Relaxed structures from a DFT study of an O vacancy near the interface of SiO2 on Si(111)

They can include metastable forms and reference structures, such as a clean host or a free molecule. Learned potentials proposed many of the starting structures, and made any amorphous part.

A periodic cell (H6O84Si182, charge +2), relaxed in r2SCAN:
272
Lattice="11.5491 0 0 0 13.3358 0 -0.2515 0.7446 30.4363" pbc="T T T"
Si 9.499 3.614 0.495
Si 11.432 0.301 0.633
Si 9.589 10.263 0.649
Si 7.569 0.156 0.66
Si 3.749 0.39 0.729
Si 1.947 3.456 0.694
Si 3.712 6.923 0.715
Si 11.537 6.87 0.682
Si 1.835 10.264 0.683
Si 5.592 10.337 0.661
Si 5.655 3.591 0.782
Si 7.596 6.834 0.781
Si 7.59 9.16 1.307
Si 7.63 2.442 1.362
Si 11.445 2.522 1.397
Si 1.833 12.515 1.405
Si 1.871 5.713 1.48
Si 5.644 5.814 1.544
Si 9.586 5.787 1.463
Si 11.489 9.115 1.462
Si 3.746 9.151 1.495
Si 5.635 12.516 1.523
Si 9.55 12.478 1.455
Si 3.811 2.497 1.725
Si 7.605 9.147 3.714
Si 7.628 2.458 3.755
Si 11.454 2.492 3.78
Si 1.848 5.764 3.837
Si 9.563 5.789 3.815
Si 3.76 9.142 3.84
Si 11.465 9.124 3.812
Si 1.831 12.488 3.782
Si 9.54 12.476 3.807
Si 5.668 5.815 3.877
Si 5.662 12.485 3.863
Si 3.773 2.476 4.013
Si 1.81 1.356 4.641
Si 9.548 1.367 4.596
Si 7.626 4.685 4.585
Si 11.473 4.686 4.64
Si 1.844 8.008 4.607
Si 9.524 8.032 4.579
Si 5.707 8.053 4.615
Si 3.74 11.37 4.634
Si 7.615 11.354 4.584
Si 11.471 11.36 4.595
Si 5.734 1.361 4.666
Si 3.77 4.714 4.71
Si 7.627 4.694 6.946
Si 1.82 1.348 6.999
Si 5.716 1.353 7.008
Si 9.543 1.36 6.96
Si 3.771 4.702 7.038
Si 11.471 4.691 6.987
Si 1.844 8.015 6.96
Si 5.704 8.041 6.973
Si 9.534 8.028 6.953
Si 7.621 11.348 6.95
Si 3.752 11.362 6.992
Si 11.464 11.358 6.955
Si 7.638 0.23 7.771
Si 11.45 0.235 7.786
Si 3.771 0.254 7.784
Si 1.843 3.578 7.786
Si 5.721 3.587 7.769
Si 9.545 3.584 7.756
Si 3.779 6.934 7.777
Si 7.621 6.917 7.769
Si 11.47 6.923 7.76
Si 1.829 10.236 7.763
Si 9.548 10.249 7.765
Si 5.698 10.261 7.771
Si 1.846 3.579 10.132
Si 5.729 3.583 10.113
Si 9.547 3.588 10.105
Si -0.067 6.921 10.121
Si 3.779 6.919 10.125
Si 7.621 6.919 10.136
Si 1.823 10.227 10.117
Si 5.7 10.254 10.13
Si 9.55 10.251 10.134
Si 7.626 13.562 10.124
Si 11.446 13.567 10.145
Si 3.771 0.251 10.151
Si -0.088 2.471 10.899
Si 3.801 2.503 10.899
Si 7.65 2.451 10.903
Si 1.863 5.803 10.923
Si 5.695 5.796 10.926
Si 9.564 5.816 10.9
Si 3.768 9.144 10.898
Si 7.633 9.15 10.932
Si 1.837 12.447 10.9
Si 5.704 12.47 10.946
Si -0.091 9.128 10.967
Si 9.528 12.464 10.975
Si -0.082 2.473 13.241
Si 3.817 2.53 13.243
Si 9.582 5.819 13.248
Si 3.762 9.137 13.239
Si 1.827 12.428 13.245
Si 7.668 2.442 13.252
Si 1.875 5.795 13.285
Si 5.69 5.781 13.285
Si -0.105 9.116 13.348
Si 7.639 9.151 13.295
Si 5.699 12.466 13.313
Si 9.499 12.47 13.349
Si 1.893 1.359 13.862
Si 5.721 1.387 14.035
Si 7.671 4.681 13.963
Si 5.702 8.029 13.982
Si 9.588 1.37 14.147
Si -0.053 4.69 14.053
Si 1.871 8.014 14.075
Si 3.764 11.343 14.062
Si -0.117 11.362 14.101
Si 3.777 4.717 14.206
Si 9.511 7.998 14.172
Si 7.591 11.34 14.213
Si 1.94 1.34 16.142
Si 7.699 4.636 16.275
Si 5.698 8.027 16.3
Si 5.716 1.391 16.371
Si -0.025 4.704 16.403
Si 1.883 8.008 16.427
Si 3.725 11.327 16.413
Si 9.627 1.387 16.54
Si 11.368 11.357 16.458
Si 3.782 4.724 16.65
Si 9.466 7.931 16.573
Si 7.545 11.322 16.632
Si 1.753 10.242 17.128
Si 0.113 13.613 17.127
Si 3.807 13.575 17.066
Si 1.829 3.452 17.175
Si 5.814 3.615 17.183
Si 7.445 6.761 17.22
Si -0.038 6.923 17.213
Si 7.624 13.639 17.189
Si 9.624 3.658 17.287
Si 5.562 10.146 17.314
Si 3.867 7.043 17.355
Si 9.49 10.157 17.356
H 3.757 13.627 18.546
O 1.553 3.009 18.747
O 0.65 13.783 18.685
O 7.426 0.545 18.799
O 6.159 3.821 18.785
O 6.898 6.416 18.757
O 1.561 10.213 18.752
O 9.714 3.866 18.923
O 5.248 9.845 18.92
O 4.15 7.436 18.953
O 9.545 9.96 18.999
Si 0.152 6.751 19.544
Si 1.262 1.654 19.598
Si 6.546 5.112 19.703
H 1.17 5.731 19.887
Si 4.549 8.728 19.902
O 10.226 6.232 20.058
O 7.949 11.695 20.104
O 0.662 8.165 20.245
Si 1.6 9.513 20.196
Si 8.034 13.306 20.172
O 2.621 1.191 20.334
Si 9.509 4.775 20.271
O 9.569 13.77 20.313
Si 8.88 10.41 20.413
O 7.913 4.852 20.523
O 3.139 9.186 20.547
O 0.146 1.926 20.721
O 5.266 5.279 20.689
O 7.974 9.261 21.083
O 5.525 8.52 21.188
O 1.09 10.578 21.273
O 7.206 0.546 21.391
Si 10.67 0.879 21.41
O 10.028 10.772 21.463
O 10.152 4.122 21.576
O 4.817 1.585 21.681
Si 3.211 1.578 21.789
O -0.072 12.903 21.879
H 1.183 7.352 22.04
Si -0.122 11.3 22.044
Si 6.709 9.202 22.097
O 2.641 3.04 22.226
Si 5.136 5.509 22.295
Si 6.117 1.021 22.453
O 10.013 1.708 22.633
O 6.541 6.236 22.602
O 6.307 10.691 22.6
O 3.838 6.396 22.713
O 1.188 6.638 22.682
Si 10.356 3.276 22.932
O 2.712 13.837 22.899
O 5.207 4.174 23.207
O 6.81 2.146 23.376
O 0.318 3.396 23.439
O 5.676 13.109 23.356
O 7.104 8.458 23.509
Si 1.906 3.416 23.636
Si 2.471 6.331 23.614
O -0.021 10.909 23.588
Si 6.06 11.645 23.882
Si 6.931 6.923 23.997
O 9.414 3.828 24.104
Si 6.248 3.413 24.218
O 2.357 4.839 24.19
Si 2.284 0.743 24.452
O 8.211 6.151 24.64
O 0.751 13.631 24.643
O 2.362 2.327 24.743
O 4.819 11.13 24.77
O 2.296 10.899 24.941
O 7.357 11.746 24.861
H 9.856 13.097 24.859
Si 8.274 4.538 24.992
O 5.674 6.661 25.016
O 2.393 7.247 24.959
Si 0.708 10.627 24.99
O 0.539 9.074 25.327
O 5.295 2.841 25.416
O 3.288 13.273 25.424
Si 3.54 11.683 25.583
Si 11.11 13.104 25.608
Si 1.453 7.969 26.055
O 0.027 11.611 26.081
Si 7.524 11.95 26.456
O 8.731 4.396 26.568
Si 5.679 6.347 26.61
O 10.942 0.713 26.898
O 0.349 7.118 26.916
O 8.941 11.308 26.915
O 7.424 13.516 26.863
Si 5.197 3.301 26.956
O 5.857 4.788 26.996
O 6.95 7.197 27.095
O 2.437 8.622 27.179
O 6.37 11.164 27.242
O 3.764 11.417 27.169
O 4.303 6.795 27.294
O 3.71 3.339 27.566
O 10.889 3.238 27.739
O 1.559 1.882 27.833
O 10.639 9.361 27.791
O 6.023 2.247 27.851
Si 9.323 3.64 27.87
O 9.427 7.038 27.943
Si 7.299 1.284 28.031
Si -0.04 1.752 27.973
O 8.601 2.211 28.032
Si 10.88 7.755 28.004
Si 3.697 8.086 28.029
Si 5.012 10.809 27.998
O 4.848 9.209 28.116
Si 9.338 10.283 28.095
Si 7.955 7.649 28.24
O 8.101 9.256 28.34
Si 2.709 2.674 28.633
O 9.144 4.451 29.282
O 11.139 1.153 29.438
O 2.024 3.853 29.544
O -0.07 7.534 29.492
O 3.274 7.662 29.525
O 9.532 11.138 29.455
O 5.078 11.389 29.503
O 7.204 13.917 29.485
O 3.479 1.579 29.573
O 7.298 7.163 29.627
H 1.601 10.963 29.628
H 5.235 4.358 29.74

A periodic cell (H6O84Si182), relaxed in r2SCAN:
272
Lattice="11.5491 0 0 0 13.3358 0 -0.2515 0.7446 30.4363" pbc="T T T"
Si 9.514 3.617 0.505
Si 11.449 0.306 0.648
Si 7.584 0.162 0.672
Si 3.766 0.392 0.742
Si 1.96 3.467 0.709
Si -0.002 6.88 0.696
Si 3.727 6.929 0.731
Si 1.849 10.27 0.694
Si 5.61 10.339 0.672
Si 9.602 10.269 0.66
Si 5.663 3.592 0.794
Si 7.606 6.841 0.79
Si 7.595 9.161 1.305
Si 7.633 2.445 1.36
Si 11.451 2.524 1.396
Si 1.84 12.519 1.405
Si 1.871 5.72 1.475
Si 5.648 5.814 1.545
Si 9.585 5.79 1.459
Si 11.492 9.12 1.462
Si 3.753 9.153 1.496
Si 5.641 12.516 1.52
Si 9.555 12.481 1.455
Si 3.808 2.496 1.729
Si 7.618 9.15 3.718
Si 7.641 2.461 3.758
Si 11.468 2.495 3.784
Si 1.862 5.768 3.838
Si 9.576 5.792 3.817
Si 3.773 9.146 3.845
Si 11.479 9.128 3.817
Si 1.845 12.492 3.786
Si 9.555 12.478 3.811
Si 5.682 5.816 3.881
Si 5.678 12.488 3.866
Si 3.788 2.479 4.02
Si 1.817 1.358 4.636
Si 9.555 1.367 4.59
Si 7.633 4.686 4.579
Si 11.48 4.688 4.634
Si 1.85 8.008 4.6
Si 9.532 8.032 4.572
Si 5.713 8.052 4.609
Si 3.749 11.372 4.629
Si 7.622 11.355 4.579
Si 11.478 11.361 4.591
Si 5.74 1.361 4.662
Si 3.775 4.713 4.704
Si 7.64 4.695 6.944
Si 9.547 8.03 6.95
Si 7.635 11.35 6.949
Si 1.833 1.351 6.998
Si 5.73 1.354 7.008
Si 9.556 1.362 6.957
Si 3.784 4.704 7.035
Si 11.485 4.693 6.985
Si 1.858 8.018 6.957
Si 5.717 8.043 6.97
Si 3.767 11.365 6.99
Si 11.477 11.359 6.954
Si 9.553 3.584 7.747
Si 7.646 0.229 7.761
Si 11.458 0.234 7.776
Si 3.779 0.254 7.776
Si 1.85 3.579 7.778
Si 5.728 3.586 7.76
Si 3.787 6.932 7.769
Si 7.629 6.916 7.758
Si 11.478 6.923 7.751
Si 1.838 10.236 7.753
Si 9.556 10.248 7.757
Si 5.706 10.26 7.762
Si 3.785 0.252 10.146
Si 1.86 3.582 10.128
Si 5.743 3.583 10.107
Si 9.561 3.589 10.099
Si -0.053 6.923 10.116
Si 3.792 6.92 10.12
Si 7.635 6.919 10.129
Si 1.838 10.228 10.11
Si 5.714 10.255 10.124
Si 9.565 10.251 10.13
Si 7.642 13.564 10.117
Si 11.46 13.568 10.138
Si -0.08 2.469 10.885
Si 3.808 2.502 10.887
Si 7.659 2.45 10.89
Si 1.871 5.804 10.915
Si 5.704 5.795 10.913
Si 9.572 5.815 10.888
Si 3.776 9.142 10.887
Si 7.642 9.148 10.918
Si 1.845 12.446 10.886
Si 5.714 12.469 10.929
Si -0.08 9.127 10.956
Si 9.537 12.462 10.963
Si 7.683 2.444 13.242
Si -0.067 2.47 13.23
Si 3.831 2.528 13.234
Si 9.595 5.82 13.239
Si 3.776 9.136 13.232
Si 1.842 12.429 13.235
Si 1.89 5.801 13.282
Si 5.705 5.782 13.275
Si -0.087 9.117 13.341
Si 7.653 9.15 13.285
Si 5.716 12.468 13.298
Si 9.518 12.47 13.341
Si 1.901 1.356 13.846
Si 7.68 4.679 13.945
Si 5.73 1.386 14.015
Si -0.044 4.686 14.032
Si 5.71 8.027 13.966
Si 3.777 11.343 14.037
Si 9.595 1.369 14.131
Si 1.879 8.017 14.074
Si -0.107 11.359 14.087
Si 3.786 4.714 14.187
Si 9.521 7.997 14.154
Si 7.6 11.339 14.19
Si 1.955 1.338 16.13
Si 7.715 4.64 16.261
Si 5.711 8.024 16.287
Si 5.736 1.39 16.355
Si -0.008 4.693 16.382
Si 1.895 8.014 16.435
Si 3.746 11.327 16.388
Si 9.643 1.386 16.531
Si 11.389 11.355 16.45
Si 3.801 4.72 16.636
Si 9.483 7.932 16.56
Si 7.557 11.316 16.613
Si 3.819 13.571 17.04
Si 1.773 10.255 17.12
Si 0.117 13.611 17.107
Si 1.842 3.449 17.151
Si 5.824 3.611 17.16
Si 7.456 6.761 17.194
Si -0.033 6.903 17.19
Si 7.633 13.628 17.162
Si 9.632 3.654 17.262
Si 3.874 7.033 17.335
Si 5.566 10.141 17.291
Si 9.496 10.159 17.331
H 3.768 13.62 18.52
O 1.569 3.011 18.735
O 6.919 6.415 18.745
O 0.651 13.785 18.675
O 7.437 0.528 18.782
O 6.177 3.815 18.77
O 1.644 10.296 18.754
O 9.734 3.878 18.905
O 4.176 7.417 18.939
O 5.251 9.841 18.907
O 9.535 9.981 18.984
Si 0.162 6.785 19.52
Si 1.273 1.654 19.573
Si 6.566 5.109 19.676
H 1.205 5.806 19.903
Si 4.552 8.716 19.878
O 10.248 6.242 20.068
O 0.592 8.256 20.114
O 7.951 11.703 20.148
Si 9.525 4.785 20.246
Si 1.612 9.525 20.166
Si 8.043 13.313 20.157
O 2.628 1.188 20.324
O 9.583 13.769 20.3
Si 8.893 10.414 20.404
O 7.929 4.854 20.511
O 3.14 9.152 20.531
O 0.166 1.926 20.714
O 5.289 5.266 20.679
O 7.992 9.261 21.085
O 5.534 8.52 21.174
O 1.123 10.587 21.268
O 7.224 0.59 21.371
Si 10.686 0.878 21.391
O 10.053 10.759 21.452
O 10.159 4.129 21.563
O 4.823 1.597 21.678
Si 3.217 1.583 21.772
O -0.063 12.902 21.875
Si -0.098 11.297 22.024
Si 6.716 9.197 22.08
O 2.645 3.046 22.207
Si 5.155 5.497 22.278
Si 6.13 1.032 22.438
O 10.025 1.707 22.617
O 6.556 6.225 22.599
O 1.321 6.839 22.591
O 6.316 10.681 22.602
O 3.858 6.386 22.7
Si 10.357 3.276 22.911
O 2.722 13.85 22.894
H 0.543 7.254 22.97
O 5.217 4.17 23.205
O 5.694 13.106 23.325
O 6.813 2.143 23.386
O 0.319 3.41 23.423
O 7.114 8.451 23.496
Si 1.908 3.428 23.611
Si 2.5 6.367 23.602
O -0.003 10.905 23.574
Si 6.075 11.649 23.872
Si 6.94 6.918 23.99
O 9.417 3.829 24.088
O 2.346 4.862 24.144
Si 6.252 3.413 24.223
Si 2.296 0.759 24.446
O 8.225 6.15 24.631
O 0.767 13.639 24.644
O 2.366 2.347 24.726
O 4.83 11.148 24.764
O 2.312 10.913 24.943
O 7.368 11.759 24.855
H 9.874 13.11 24.86
Si 8.284 4.535 24.991
O 5.685 6.659 25.013
O 2.392 7.237 24.975
Si 0.727 10.634 24.976
O 0.566 9.072 25.302
O 5.297 2.849 25.422
O 3.303 13.291 25.416
Si 3.556 11.701 25.585
Si 11.126 13.111 25.612
Si 1.468 7.98 26.074
O 0.038 11.61 26.067
Si 7.534 11.962 26.454
O 8.752 4.4 26.561
Si 5.69 6.354 26.611
O 10.966 0.711 26.904
O 0.351 7.136 26.917
O 8.951 11.321 26.912
O 7.427 13.526 26.859
Si 5.202 3.307 26.967
O 5.865 4.794 26.995
O 6.965 7.201 27.088
O 2.451 8.634 27.186
O 6.376 11.172 27.229
O 3.779 11.434 27.167
O 4.311 6.808 27.282
O 3.717 3.344 27.571
O 10.902 3.238 27.729
O 1.574 1.89 27.835
O 10.642 9.371 27.776
O 6.036 2.254 27.852
Si 9.338 3.644 27.874
O 9.432 7.049 27.94
Si 7.311 1.289 28.039
Si -0.024 1.755 27.986
O 8.613 2.214 28.01
Si 10.883 7.769 28.016
Si 3.714 8.095 28.041
Si 5.025 10.821 28.004
O 4.864 9.219 28.096
Si 9.343 10.294 28.098
Si 7.959 7.658 28.244
O 8.105 9.265 28.32
Si 2.72 2.679 28.651
O 9.155 4.451 29.278
O 11.149 1.159 29.442
O 2.03 3.86 29.547
O -0.063 7.552 29.494
O 3.298 7.67 29.528
O 9.537 11.142 29.455
O 5.095 11.392 29.504
O 7.224 13.922 29.485
O 3.494 1.58 29.575
O 7.297 7.178 29.623
H 1.616 10.965 29.638
H 5.241 4.362 29.75

A periodic cell (H6O84Si182, charge +2), relaxed in HSE06:
272
Lattice="11.5491 0 0 0 13.3358 0 -0.2515 0.7446 30.4363" pbc="T T T"
Si 7.573 0.233 0.572
Si 9.549 3.591 0.624
Si 3.789 0.389 0.741
Si 1.977 3.437 0.699
Si 9.53 10.185 0.708
Si 1.845 10.265 0.745
Si 5.581 10.288 0.739
Si 11.448 0.249 0.762
Si 5.689 3.603 0.821
Si 0.054 6.878 0.758
Si 3.776 6.93 0.79
Si 7.626 6.872 0.906
Si 7.639 2.451 1.425
Si 9.499 12.447 1.406
Si 11.486 2.491 1.452
Si 1.917 5.694 1.496
Si 9.62 5.795 1.494
Si 11.482 9.122 1.497
Si 7.555 9.156 1.467
Si 1.872 12.51 1.453
Si 5.67 12.51 1.464
Si 5.678 5.808 1.609
Si 3.727 9.141 1.582
Si 3.831 2.491 1.726
Si 7.643 2.466 3.806
Si 11.48 2.496 3.828
Si 11.471 9.137 3.847
Si 7.6 9.156 3.836
Si 1.859 12.497 3.821
Si 5.69 12.499 3.834
Si 9.524 12.475 3.785
Si 1.88 5.766 3.86
Si 5.691 5.814 3.937
Si 9.588 5.799 3.851
Si 3.764 9.148 3.914
Si 3.791 2.486 4.024
Si 9.557 1.359 4.597
Si 7.646 4.693 4.612
Si 1.838 8.007 4.628
Si 9.535 8.036 4.614
Si 3.767 11.387 4.642
Si 7.611 11.377 4.614
Si 11.465 11.38 4.581
Si 1.83 1.363 4.658
Si 5.736 1.361 4.666
Si 3.782 4.712 4.733
Si 11.493 4.695 4.657
Si 5.697 8.046 4.673
Si 11.468 11.385 6.945
Si 1.837 1.369 7.012
Si 5.725 1.368 7.011
Si 9.556 1.373 6.965
Si 7.646 4.708 6.968
Si 11.488 4.71 7.003
Si 1.848 8.03 6.98
Si 9.547 8.043 6.981
Si 5.708 8.053 7.02
Si 3.774 11.389 6.998
Si 7.627 11.38 6.972
Si 3.784 4.716 7.058
Si 1.833 10.263 7.735
Si 3.778 0.274 7.784
Si 7.642 0.256 7.773
Si 11.46 0.255 7.777
Si 1.851 3.595 7.788
Si 5.729 3.598 7.765
Si 9.557 3.597 7.756
Si 3.775 6.945 7.791
Si 7.629 6.926 7.779
Si 11.474 6.936 7.773
Si 5.703 10.282 7.777
Si 9.553 10.272 7.752
Si 3.779 0.284 10.145
Si 7.633 0.264 10.123
Si 11.459 0.265 10.135
Si 1.858 3.609 10.13
Si 5.739 3.607 10.109
Si 9.561 3.616 10.107
Si -0.059 6.947 10.129
Si 3.781 6.945 10.135
Si 7.633 6.936 10.141
Si 1.831 10.265 10.091
Si 5.709 10.288 10.131
Si 9.56 10.284 10.116
Si -0.078 2.501 10.883
Si 3.804 2.53 10.884
Si 7.655 2.483 10.892
Si 1.862 5.826 10.918
Si 5.696 5.817 10.91
Si 9.572 5.84 10.905
Si -0.086 9.162 10.931
Si 3.765 9.179 10.868
Si 7.641 9.171 10.893
Si 1.842 12.479 10.877
Si 5.703 12.507 10.928
Si 9.534 12.496 10.941
Si -0.064 2.516 13.225
Si 7.675 2.486 13.24
Si 3.821 2.566 13.229
Si 3.76 9.185 13.206
Si 7.648 9.177 13.245
Si 1.837 12.474 13.222
Si 1.876 5.831 13.277
Si 5.693 5.814 13.267
Si 9.594 5.856 13.259
Si -0.096 9.166 13.305
Si 5.694 12.521 13.291
Si 9.512 12.513 13.308
Si 1.895 1.397 13.849
Si 7.668 4.718 13.942
Si 5.695 8.069 13.912
Si 5.719 1.441 14.019
Si 1.863 8.057 14.02
Si -0.114 11.406 14.046
Si 3.761 11.384 14.033
Si 9.599 1.411 14.094
Si -0.046 4.721 14.058
Si 9.524 8.052 14.133
Si 7.587 11.37 14.107
Si 3.771 4.748 14.176
Si 1.96 1.388 16.137
Si 5.694 8.077 16.222
Si 7.705 4.709 16.258
Si 5.74 1.474 16.365
Si -0.008 4.734 16.422
Si 1.883 8.067 16.364
Si 3.722 11.38 16.389
Si 11.383 11.417 16.401
Si 9.659 1.44 16.482
Si 9.496 8.029 16.539
Si 7.534 11.35 16.493
Si 3.777 4.764 16.619
Si 3.83 13.627 17.038
Si 7.655 13.648 17.024
Si 7.478 6.868 17.113
Si 1.739 10.287 17.085
Si 0.123 13.654 17.09
Si 1.842 3.473 17.197
Si 5.81 3.714 17.186
Si 9.608 3.701 17.246
Si -0.031 6.976 17.175
Si 5.557 10.188 17.232
Si 3.847 7.085 17.252
Si 9.476 10.273 17.277
H 3.767 13.673 18.521
O 6.961 6.597 18.685
O 1.507 10.23 18.715
O 0.624 13.784 18.693
O 7.52 13.767 18.658
O 1.622 2.974 18.796
O 6.105 4.015 18.81
O 9.671 3.901 18.906
O 4.094 7.494 18.865
O 5.281 9.881 18.863
O 9.469 10.246 18.945
Si 0.213 6.792 19.493
Si 1.271 1.618 19.595
Si 6.582 5.334 19.627
H 1.253 5.785 19.822
Si 4.529 8.767 19.788
O 10.329 6.228 20.09
Si 7.958 13.421 20.123
Si 9.499 4.837 20.215
Si 1.606 9.558 20.157
O 0.717 8.178 20.269
O 2.631 1.137 20.427
Si 8.861 10.501 20.405
O 7.966 11.853 20.434
O 9.392 0.708 20.47
O 7.921 5.049 20.49
O 3.16 9.28 20.487
O 5.367 5.671 20.666
O 0.187 1.859 20.784
O 7.891 9.329 20.922
O 6.81 0.812 21.021
O 5.485 8.473 21.094
O 1.093 10.628 21.244
Si 10.628 0.904 21.47
O 10.034 10.596 21.493
O 10.02 4.101 21.559
O 11.278 12.841 21.895
Si 2.881 1.474 21.96
H 1.213 7.296 22.003
Si 6.678 9.146 21.954
Si -0.156 11.233 22.048
Si 5.072 5.616 22.233
O 2.296 2.922 22.329
Si 6.154 0.948 22.427
O 4.546 1.613 22.396
O 4.696 4.108 22.671
O 1.211 6.648 22.716
O 6.223 10.512 22.69
O 10.088 1.752 22.762
O 3.879 6.539 22.823
Si 10.248 3.346 22.929
O 6.483 5.798 23.003
O 2.389 13.72 23.017
O 7.194 8.252 23.222
O 6.626 2.257 23.279
O 6.043 12.989 23.277
Si 5.141 2.87 23.51
O 0.098 3.735 23.603
O 0.01 10.842 23.59
Si 1.67 3.457 23.737
Si 2.477 6.339 23.654
Si 6.112 11.517 23.932
Si 6.949 6.915 24.039
O 9.175 3.881 24.08
O 2.399 4.803 24.156
Si 1.996 0.694 24.581
O 8.351 6.331 24.725
O 0.498 13.54 24.749
O 1.982 2.296 24.809
O 4.767 11.317 24.767
O 7.372 11.548 24.933
O 4.674 2.748 25.013
O 2.383 7.142 25.047
Si 0.709 10.551 25.005
O 2.282 10.899 24.996
H 9.672 12.949 25.054
Si 8.953 4.96 25.182
O 5.843 7.001 25.2
O 0.597 8.995 25.337
O 3.102 13.313 25.506
Si 3.483 11.735 25.647
Si 10.942 12.932 25.769
Si 1.456 7.894 26.134
O -0.032 11.455 26.117
O 5.694 4.608 26.407
Si 7.564 11.914 26.507
Si 4.947 3.173 26.588
Si 5.713 6.218 26.626
O 9.291 4.685 26.663
O 7.573 13.502 26.793
O 0.313 7.064 26.956
O 8.969 11.271 26.964
O 10.888 13.861 27.07
O 2.468 8.482 27.244
O 3.775 11.437 27.202
O 5.881 2.066 27.259
O 7.101 6.546 27.343
O 6.368 11.271 27.336
O 4.393 6.665 27.393
O 3.613 3.278 27.46
O 8.373 2.513 27.624
Si 7.241 1.383 27.804
O 10.92 3.047 27.835
O 10.62 9.283 27.828
O 1.573 1.73 27.896
O 8.036 9.048 27.877
O 4.91 9.162 27.883
Si 9.445 3.64 27.967
Si 5.015 10.767 28.016
Si -0.01 1.567 28.101
Si 10.925 7.711 28.127
Si 3.788 8.018 28.054
Si 9.251 10.118 28.06
O 9.5 6.946 28.187
Si 7.98 7.49 28.295
Si 2.707 2.618 28.645
O 7.175 0.93 29.341
O 9.205 4.345 29.376
O 11.146 1.033 29.549
O 2.02 3.805 29.523
O 9.257 10.829 29.493
O 3.555 1.585 29.564
O 0.07 7.557 29.558
O 3.457 7.727 29.579
O 5.037 11.183 29.553
O 7.288 7.375 29.716
H 1.633 10.961 29.69
H 5.307 4.367 29.767
